Relaxed structures: PtSeS on Mo0.25W0.75Se2

In the stack, the two sheets are strained by up to about 3% to share a cell.

The stack (Mo4Pt13S13Se45W12), relaxed in r2SCAN+rVV10:
87
Lattice="13.114 0 0 -6.557 11.3571 0 0 0 23.3197" pbc="T T F"
Se 0.001 1.892 6.987
Se 3.279 1.892 6.992
Se 6.557 1.893 6.99
Se 9.835 1.894 6.99
Se -1.639 4.733 6.989
Se 1.64 4.733 6.989
Se 4.917 4.732 6.991
Se 8.197 4.733 6.99
Se -3.278 7.571 6.99
Se 0 7.572 6.993
Se 3.278 7.571 6.99
Se 6.557 7.571 6.992
Se -4.918 10.41 6.988
Se -1.639 10.41 6.991
Se 1.638 10.411 6.989
Se 4.917 10.41 6.987
Mo 6.556 0.001 8.667
W -1.633 2.843 8.66
W 1.636 2.841 8.662
W 4.923 2.842 8.667
W 8.191 2.844 8.665
Mo -3.277 5.679 8.667
W 0.002 5.673 8.665
Mo 3.279 5.679 8.667
W 6.557 5.672 8.668
W -4.914 8.518 8.665
W -1.644 8.52 8.667
W 1.643 8.522 8.666
W 4.911 8.52 8.664
W -3.279 11.349 8.665
W 3.277 11.353 8.661
Mo 6.556 11.356 8.659
Se 0.002 1.889 10.33
Se 3.278 1.887 10.339
Se 6.558 1.895 10.346
Se 9.84 1.898 10.332
Se -1.633 4.731 10.341
Se 1.642 4.728 10.343
Se 4.918 4.731 10.347
Se 8.199 4.734 10.345
Se -3.279 7.571 10.346
Se 0.001 7.572 10.345
Se 3.276 7.575 10.345
Se 6.553 7.572 10.341
Se -4.923 10.406 10.337
Se -1.642 10.409 10.347
Se 1.639 10.416 10.342
Se 4.913 10.414 10.333
S 5.859 0.46 13.755
S 9.385 1.331 13.764
S -0.197 2.212 13.768
S 3.339 3.087 13.758
S 6.864 3.955 13.756
S -2.723 4.83 13.76
S 0.81 5.706 13.757
S 4.347 6.574 13.756
S 7.879 7.45 13.756
S -1.706 8.325 13.754
S 1.824 9.191 13.756
S 5.357 10.067 13.765
S -4.223 10.95 13.762
Pt 0.311 0.17 14.968
Pt 3.841 1.043 14.967
Pt 7.37 1.917 14.968
Pt 10.901 2.791 14.969
Pt 1.319 3.667 14.968
Pt 4.849 4.538 14.968
Pt 8.38 5.412 14.967
Pt -1.203 6.286 14.965
Pt 2.328 7.16 14.966
Pt 5.86 8.032 14.967
Pt -3.724 8.905 14.966
Pt -0.195 9.78 14.964
Pt 3.336 10.653 14.967
Se 11.407 0.752 16.303
Se 1.825 1.627 16.303
Se 5.354 2.5 16.305
Se 8.883 3.374 16.304
Se -0.7 4.247 16.303
Se 2.833 5.121 16.304
Se 6.363 5.994 16.305
Se -3.221 6.868 16.303
Se 0.31 7.741 16.303
Se 3.841 8.614 16.303
Se 7.372 9.488 16.303
Se -2.211 10.362 16.303
Se 1.319 11.236 16.303
